Relaxed structures from a DFT study of Ga on As's site at the As core of the 90° Shockley partial in GaAs (F-43m)

They can include metastable forms and reference structures, such as a clean host or a free molecule. Learned potentials proposed many of the starting structures, and made any amorphous part.

The defect in the dipole's cell (As287Ga289, charge -1, net moment 1 μB), relaxed in r2SCAN:
576
Lattice="19.6274 -19.6999 0.0151 21.968 19.6999 -0.0305 0 0 16.0337" pbc="T T T"
As 20.429 -16.824 0.011
Ga 22.719 -15.993 0.011
As 15.677 -13.534 0.01
As 22.623 -13.536 0.007
Ga 17.997 -12.711 0.012
As 10.979 -10.256 0.02
As 17.967 -10.25 0.008
Ga 20.287 -9.434 0.006
As 20.322 -6.976 0.006
As 27.208 -6.98 -0.003
Ga 22.64 -6.15 0.002
Ga 29.512 -6.174 0.013
Ga 8.596 -6.116 0.016
Ga 15.701 -6.14 0
As 36.235 -3.8 -0.006
As 8.504 -3.657 0.016
As 22.759 -3.693 0.002
As 29.571 -3.722 -0.001
Ga 3.81 -2.864 0.013
Ga 18.188 -2.87 0
As 18.527 -0.425 -0.001
Ga 1.107 0.417 0.021
As 35.441 2.817 0.004
As 21.145 2.868 -0.006
As 14.361 3 -0.01
Ga 23.481 3.701 -0.011
Ga 37.745 3.705 -0.009
Ga 16.645 3.75 -0.002
As 30.598 6.098 0.024
As 16.714 6.185 0.004
As 23.587 6.158 -0.005
Ga 32.934 6.949 -0.005
Ga 19.009 6.989 -0.004
Ga 25.919 6.97 -0.003
As 12.134 9.415 -0.016
As 19.026 9.435 0.001
As 25.95 9.434 -0.004
Ga 14.432 10.206 0.023
Ga 21.323 10.263 -0.008
Ga 28.275 10.259 0.006
As 21.283 12.718 -0.011
As 28.248 12.726 -0.008
Ga 16.691 13.463 -0.007
Ga 23.584 13.543 -0.013
As 23.475 15.999 -0.022
Ga 18.853 16.795 -0.014
As 3.45 -0.413 0.076
Ga 7.905 0.404 0.058
Ga 30.582 3.602 0.056
As 14.407 12.643 0.065
Ga 31.892 -2.995 0.198
Ga 13.886 0.619 0.264
As 32.482 -0.617 0.758
Ga 11.64 0.612 1.301
As 34.767 -0.623 1.787
Ga 12.176 -6.051 1.943
As 12.238 -3.567 1.853
As 28.779 -0.466 1.932
Ga 24.302 0.423 1.939
As 10.969 2.934 1.896
Ga 8.704 7.016 1.946
As 16.982 -16.818 2.014
Ga 19.283 -15.985 2.017
As 19.17 -13.532 2.013
As 26.046 -13.503 1.988
Ga 14.466 -12.749 2.015
Ga 21.474 -12.712 2.01
As 14.464 -10.264 2.009
As 21.44 -10.258 2.007
As 28.308 -10.254 1.988
Ga 30.617 -9.499 1.999
Ga 9.816 -9.391 2.027
Ga 16.798 -9.434 2.014
Ga 23.742 -9.428 2.006
As 30.608 -7.074 2.003
As 16.838 -6.965 2.018
As 23.772 -6.977 2.004
As 9.828 -6.897 2.015
Ga 19.175 -6.153 2.012
Ga 26.078 -6.166 1.998
As 5.025 -3.668 2.025
As 19.301 -3.693 2.017
As 26.171 -3.712 1.994
Ga 35.12 -3.043 2.019
Ga 21.639 -2.859 2.002
Ga 28.481 -2.922 2.003
Ga 14.681 -2.81 1.978
As 21.951 -0.411 1.992
Ga 17.494 0.411 2.029
Ga 39.29 0.429 1.985
As 4.237 2.874 2
As 17.718 2.867 2.002
As 24.635 2.87 1.989
Ga 34.147 3.56 2.006
Ga 20.024 3.696 2.001
Ga 27.014 3.664 1.989
Ga 6.49 3.758 1.96
Ga 13.213 3.821 1.968
As 27.088 6.136 1.999
As 34.098 6.068 1.993
As 13.271 6.24 2
As 20.132 6.151 2
Ga 29.437 6.94 2.033
Ga 15.577 6.983 2.008
Ga 22.441 6.984 1.999
As 15.584 9.418 2.023
As 22.475 9.443 1.999
As 29.462 9.431 2.011
Ga 17.875 10.237 2.007
Ga 24.79 10.269 1.998
As 17.837 12.683 2.007
As 24.763 12.731 1.994
Ga 20.12 13.521 1.998
Ga 27.08 13.57 1.998
As 20.012 15.973 1.988
Ga 22.289 16.815 1.984
As 21.974 19.272 1.992
Ga 32.895 -6.297 2.111
Ga 7.345 -2.791 2.062
As 15.202 -0.399 2.058
Ga 4.646 0.427 2.065
As 31.7 2.767 2.121
As 32.861 -3.871 2.229
As 7.031 -0.337 2.201
Ga 31.033 0.382 2.445
As 11.75 -0.359 3.633
Ga 11.185 -2.75 3.912
As 38.099 -0.431 3.929
Ga 27.651 0.396 3.898
Ga 35.718 0.409 3.893
Ga 9.857 3.805 3.925
As 9.847 6.235 3.942
As 20.439 -16.823 4.02
Ga 22.729 -15.992 4.022
As 15.675 -13.543 4.015
As 22.618 -13.542 4.014
Ga 17.997 -12.718 4.015
Ga 24.909 -12.718 4.007
As 10.98 -10.263 4.025
As 17.971 -10.258 4.013
As 24.866 -10.272 4.007
Ga 27.162 -9.472 3.997
Ga 13.302 -9.389 4.004
Ga 20.29 -9.439 4.011
As 20.328 -6.982 4.01
As 27.16 -7.04 4.004
As 13.322 -6.898 3.982
Ga 29.471 -6.327 4.008
Ga 22.643 -6.151 4.006
Ga 15.678 -6.11 4.02
Ga 8.673 -6.002 4.025
As 29.46 -3.915 3.997
As 36.247 -3.778 4.04
As 22.762 -3.697 4.002
As 15.774 -3.643 4.029
As 8.698 -3.492 4.03
Ga 3.787 -2.877 4.02
Ga 18.157 -2.85 4.018
Ga 25.08 -2.873 3.995
As 3.45 -0.421 4.021
As 25.342 -0.42 3.973
Ga 1.134 0.423 4.002
Ga 14.049 0.4 4.046
Ga 20.857 0.42 4.024
As 28.149 2.825 4.022
As 14.286 2.872 3.956
As 21.154 2.87 4.003
As 35.418 2.853 3.996
As 7.573 2.999 3.989
Ga 16.584 3.682 4
Ga 23.49 3.702 3.995
Ga 37.751 3.697 3.98
As 16.685 6.135 4.009
As 23.597 6.164 4
Ga 32.939 6.94 4.006
Ga 12.138 7.02 4.002
Ga 18.986 6.958 4.004
Ga 25.929 6.985 4
As 12.13 9.446 4.007
As 19.016 9.409 4.006
As 25.971 9.458 3.999
Ga 14.441 10.195 4.035
Ga 21.313 10.248 4.004
Ga 28.301 10.304 4.005
As 21.277 12.703 4.001
As 28.306 12.789 3.997
Ga 16.694 13.476 4.021
Ga 23.576 13.531 3.997
As 23.461 15.985 3.99
Ga 18.858 16.815 3.986
As 18.509 -0.407 4.076
Ga 30.573 3.604 4.121
As 30.595 6.096 4.066
As 14.426 12.621 4.075
Ga 31.673 -3.044 4.233
Ga 8.067 0.611 4.285
As 31.147 -0.64 4.765
Ga 10.309 0.603 5.33
As 28.847 -0.621 5.768
As 34.786 -0.482 5.929
Ga 39.258 0.419 5.94
As 10.941 2.925 5.907
As 16.959 -16.825 6.02
Ga 19.269 -15.996 6.022
As 19.16 -13.54 6.022
As 26.044 -13.501 6.025
Ga 14.505 -12.705 6.019
Ga 21.467 -12.721 6.02
As 21.431 -10.266 6.018
As 28.31 -10.257 6.002
As 14.483 -10.234 6.006
Ga 30.612 -9.478 6.028
Ga 9.817 -9.393 6.027
Ga 16.814 -9.424 6.015
Ga 23.733 -9.44 6.01
As 30.605 -7.051 6.036
As 16.853 -6.963 6.009
As 23.757 -6.991 6.013
As 9.827 -6.9 6.027
Ga 19.187 -6.152 6.012
Ga 26.063 -6.198 6.011
Ga 12.173 -6.052 6.006
As 26.129 -3.753 6.011
As 5.002 -3.698 6.016
As 19.315 -3.697 6.008
As 12.226 -3.563 6.003
Ga 28.432 -3.026 5.989
Ga 21.653 -2.864 6.008
Ga 35.079 -2.946 6.018
Ga 7.308 -2.812 6.014
As 21.977 -0.417 6.014
Ga 24.299 0.434 5.996
As 4.233 2.88 6.014
As 17.696 2.864 6.011
As 24.622 2.881 6.006
Ga 13.233 3.716 5.97
Ga 20.016 3.686 6.004
Ga 26.984 3.691 6.004
Ga 34.233 3.682 6.036
Ga 6.497 3.759 6.019
As 20.126 6.145 6.009
As 34.153 6.149 6.01
As 13.258 6.165 5.99
As 27.079 6.157 6.011
Ga 8.709 7.006 5.963
Ga 15.558 6.954 6.014
Ga 22.438 6.974 6.004
Ga 29.421 6.978 6.04
As 15.579 9.394 6.033
As 22.472 9.433 6.006
As 29.456 9.456 6.016
Ga 17.873 10.216 6.011
Ga 24.787 10.256 6.004
As 17.846 12.66 6.011
As 24.754 12.716 6
Ga 20.121 13.526 6.003
Ga 27.069 13.547 5.996
As 20.013 15.984 5.994
Ga 22.292 16.825 5.993
As 21.984 19.285 5.972
Ga 32.901 -6.286 6.086
Ga 14.637 -2.781 6.055
As 6.755 -0.401 6.096
Ga 4.474 0.419 6.056
Ga 17.316 0.42 6.071
As 31.908 2.817 6.137
As 32.866 -3.855 6.168
As 14.923 -0.331 6.196
Ga 32.551 0.426 6.457
As 10.196 -0.387 7.641
Ga 10.817 -2.776 7.913
As 25.491 -0.419 7.936
Ga 27.893 0.403 7.922
Ga 35.92 0.382 7.898
Ga 9.872 3.774 7.926
As 20.43 -16.824 8.03
Ga 22.72 -15.994 8.029
As 15.678 -13.532 8.028
As 22.623 -13.537 8.025
Ga 17.998 -12.71 8.028
Ga 24.904 -12.675 8.016
As 10.981 -10.248 8.036
As 17.968 -10.249 8.025
As 24.879 -10.233 8.016
Ga 13.313 -9.414 8.014
Ga 20.288 -9.433 8.023
Ga 27.183 -9.431 8.005
As 20.324 -6.974 8.022
As 27.203 -6.986 8.017
As 13.354 -6.94 7.989
Ga 29.508 -6.191 8.034
Ga 8.597 -6.115 8.033
Ga 15.702 -6.138 8.016
Ga 22.643 -6.15 8.019
As 36.231 -3.797 8.005
As 8.505 -3.657 8.034
As 15.828 -3.682 8.011
As 22.763 -3.692 8.017
As 29.562 -3.741 8.034
Ga 3.812 -2.865 8.032
Ga 18.189 -2.868 8.016
Ga 25.086 -2.861 8.014
As 18.526 -0.424 8.015
As 38.224 -0.438 7.971
Ga 1.109 0.417 8.043
Ga 20.848 0.42 7.999
As 35.441 2.825 8.024
As 7.628 2.883 8
As 21.144 2.869 8.012
As 28.192 2.851 7.981
As 14.359 3.001 8.008
Ga 23.48 3.703 8.011
Ga 37.749 3.707 8.007
Ga 16.644 3.75 8.016
As 30.6 6.117 8.034
As 9.84 6.207 7.962
As 16.713 6.184 8.021
As 23.586 6.16 8.013
Ga 12.139 6.983 7.993
Ga 19.008 6.989 8.015
Ga 25.918 6.972 8.018
Ga 32.938 6.96 8.015
As 12.133 9.413 8.004
As 19.027 9.434 8.02
As 25.95 9.435 8.014
Ga 14.434 10.197 8.035
Ga 21.324 10.263 8.011
Ga 28.275 10.261 8.025
As 21.284 12.718 8.009
As 28.248 12.727 8.01
Ga 16.69 13.463 8.005
Ga 23.586 13.543 8.005
As 23.477 15.999 7.998
Ga 18.849 16.798 7.998
As 3.452 -0.413 8.096
Ga 7.907 0.403 8.077
Ga 30.597 3.629 8.09
As 14.41 12.631 8.071
Ga 31.875 -3.003 8.23
Ga 13.886 0.619 8.283
As 32.397 -0.609 8.733
Ga 11.641 0.612 9.321
As 34.701 -0.624 9.762
As 12.239 -3.566 9.87
As 10.968 2.933 9.914
As 16.977 -16.818 10.032
Ga 19.28 -15.986 10.035
As 19.168 -13.533 10.03
As 26.045 -13.503 10.005
Ga 14.468 -12.741 10.033
Ga 21.473 -12.713 10.027
As 14.467 -10.258 10.025
As 21.439 -10.259 10.024
As 28.306 -10.255 10.006
Ga 30.614 -9.499 10.018
Ga 9.817 -9.39 10.045
Ga 16.8 -9.431 10.031
Ga 23.741 -9.429 10.024
As 30.603 -7.073 10.028
As 16.84 -6.963 10.035
As 23.77 -6.979 10.022
As 9.829 -6.896 10.032
Ga 19.177 -6.151 10.028
Ga 26.075 -6.165 10.018
Ga 12.178 -6.05 9.96
As 5.026 -3.668 10.044
As 19.303 -3.692 10.032
As 26.17 -3.714 10.017
Ga 35.094 -3.044 10.021
Ga 21.642 -2.859 10.018
Ga 28.475 -2.911 10.039
Ga 14.682 -2.809 9.995
As 28.812 -0.471 9.965
As 21.96 -0.411 9.998
Ga 17.497 0.412 10.047
Ga 24.317 0.421 9.95
Ga 39.268 0.427 9.995
As 4.237 2.874 10.017
As 17.718 2.868 10.02
As 24.643 2.869 10.002
Ga 34.131 3.578 10.02
Ga 20.024 3.696 10.02
Ga 27.026 3.658 10.019
Ga 6.49 3.758 9.978
Ga 13.212 3.821 9.986
As 27.093 6.134 10.014
As 34.105 6.082 10.01
As 13.27 6.24 10.018
As 20.132 6.151 10.019
Ga 8.703 7.014 9.963
Ga 15.577 6.984 10.026
Ga 22.442 6.984 10.019
As 15.582 9.419 10.04
As 22.475 9.443 10.017
As 29.464 9.432 10.028
Ga 17.873 10.24 10.023
Ga 24.79 10.269 10.017
As 17.833 12.686 10.023
As 24.763 12.731 10.013
Ga 20.117 13.523 10.013
Ga 27.08 13.569 10.017
As 20.006 15.976 10.003
Ga 22.284 16.816 9.999
As 21.959 19.273 10.004
Ga 32.897 -6.314 10.113
Ga 7.346 -2.792 10.08
As 15.204 -0.398 10.076
Ga 4.648 0.426 10.083
As 31.718 2.78 10.113
Ga 29.441 6.941 10.053
As 32.853 -3.898 10.24
As 7.031 -0.338 10.22
Ga 31.089 0.374 10.569
As 11.753 -0.359 11.651
Ga 11.186 -2.75 11.929
As 38.069 -0.431 11.935
Ga 35.67 0.399 11.912
Ga 9.857 3.804 11.944
As 20.437 -16.823 12.037
Ga 22.728 -15.991 12.039
As 15.671 -13.547 12.032
As 22.618 -13.541 12.031
Ga 17.993 -12.721 12.032
Ga 24.909 -12.716 12.025
As 10.982 -10.261 12.042
As 17.969 -10.261 12.03
As 24.867 -10.27 12.025
Ga 27.164 -9.465 12.015
Ga 13.303 -9.388 12.022
Ga 20.288 -9.441 12.028
As 20.326 -6.984 12.027
As 27.164 -7.032 12.023
As 13.323 -6.897 12
Ga 29.471 -6.292 12.028
Ga 22.64 -6.152 12.024
Ga 15.68 -6.109 12.037
Ga 8.673 -6.002 12.043
As 29.485 -3.879 12.027
As 36.233 -3.768 12.048
As 22.759 -3.699 12.019
As 15.776 -3.642 12.046
As 8.698 -3.493 12.047
Ga 3.785 -2.877 12.036
Ga 25.076 -2.872 12.018
Ga 18.159 -2.85 12.034
As 3.444 -0.421 12.035
As 25.339 -0.423 11.98
Ga 1.125 0.422 12.014
Ga 20.867 0.418 12.038
Ga 27.66 0.365 11.951
As 28.165 2.809 12.036
As 14.287 2.873 11.974
As 21.158 2.869 12.019
As 35.401 2.85 12.008
As 7.572 3 12.007
Ga 16.584 3.683 12.018
Ga 23.495 3.696 12.011
Ga 37.736 3.69 11.997
As 16.684 6.138 12.027
As 9.846 6.236 11.96
As 23.601 6.16 12.016
Ga 32.938 6.942 12.024
Ga 12.137 7.021 12.019
Ga 18.985 6.96 12.021
Ga 25.934 6.982 12.016
As 12.129 9.449 12.025
As 19.014 9.412 12.023
As 25.973 9.455 12.016
Ga 21.311 10.249 12.021
Ga 28.303 10.3 12.024
As 21.273 12.705 12.017
As 28.307 12.786 12.015
Ga 16.687 13.485 12.033
Ga 23.574 13.532 12.013
As 23.457 15.987 12.005
Ga 18.845 16.818 11.997
As 18.517 -0.407 12.091
Ga 14.052 0.399 12.063
Ga 30.595 3.59 12.134
As 30.599 6.09 12.08
Ga 14.44 10.197 12.053
As 14.421 12.625 12.09
Ga 31.713 -2.962 12.211
Ga 8.068 0.611 12.302
Ga 31.154 -0.619 12.813
Ga 10.309 0.603 13.345
As 28.843 -0.578 13.837
Ga 39.244 0.415 13.949
As 10.943 2.925 13.925
As 16.952 -16.828 14.035
Ga 19.263 -15.999 14.038
As 19.158 -13.542 14.039
As 26.044 -13.499 14.042
Ga 14.5 -12.707 14.036
Ga 21.465 -12.723 14.038
As 21.43 -10.268 14.035
As 28.31 -10.252 14.018
As 14.482 -10.236 14.023
Ga 30.611 -9.469 14.044
Ga 9.817 -9.395 14.045
Ga 16.813 -9.425 14.032
Ga 23.731 -9.44 14.027
As 16.852 -6.965 14.026
As 23.754 -6.993 14.03
As 9.828 -6.901 14.045
Ga 19.186 -6.153 14.03
Ga 26.058 -6.191 14.028
Ga 12.173 -6.053 14.023
As 26.132 -3.754 14.029
As 5 -3.698 14.031
As 19.313 -3.698 14.025
As 12.227 -3.564 14.02
Ga 28.418 -2.956 14
Ga 21.651 -2.865 14.025
Ga 35.084 -2.938 14.044
Ga 7.307 -2.811 14.03
As 34.81 -0.482 13.988
As 21.98 -0.419 14.032
Ga 24.305 0.427 14.011
As 4.233 2.881 14.03
As 17.698 2.864 14.027
As 24.628 2.875 14.021
Ga 13.234 3.717 13.987
Ga 20.018 3.684 14.02
Ga 26.994 3.686 14.009
Ga 6.497 3.761 14.036
As 20.127 6.144 14.024
As 34.151 6.143 14.026
As 13.258 6.166 14.007
As 27.082 6.153 14.026
Ga 8.709 7.01 13.981
Ga 15.558 6.959 14.033
Ga 22.44 6.972 14.019
As 22.472 9.432 14.022
As 29.458 9.448 14.035
Ga 17.871 10.221 14.027
Ga 24.787 10.255 14.02
As 17.839 12.666 14.025
As 24.753 12.715 14.015
Ga 20.116 13.529 14.018
Ga 27.068 13.547 14.013
As 20.005 15.986 14.006
Ga 22.286 16.826 14.007
As 21.975 19.286 13.984
As 30.607 -7.039 14.05
Ga 32.905 -6.276 14.106
Ga 14.638 -2.782 14.072
As 6.752 -0.4 14.111
Ga 4.471 0.419 14.07
Ga 17.322 0.419 14.087
Ga 34.21 3.668 14.052
Ga 29.427 6.966 14.056
As 15.576 9.4 14.053
As 32.867 -3.847 14.164
As 14.927 -0.332 14.212
As 31.903 2.786 14.157
Ga 32.521 0.333 14.499
As 10.194 -0.386 15.656
Ga 10.816 -2.776 15.929
Ga 27.855 0.388 15.878
Ga 35.954 0.382 15.93
Ga 9.872 3.775 15.943
Ga 24.905 -12.673 16.034
As 24.881 -10.231 16.033
Ga 13.311 -9.418 16.031
Ga 27.185 -9.425 16.022
As 13.352 -6.943 16.007
As 15.828 -3.683 16.028
Ga 25.08 -2.859 16.023
As 25.466 -0.418 15.979
As 38.251 -0.44 16.001
Ga 20.85 0.419 16.016
As 28.175 2.838 16
As 7.628 2.883 16.016
As 9.841 6.209 15.979
Ga 12.139 6.984 16.008
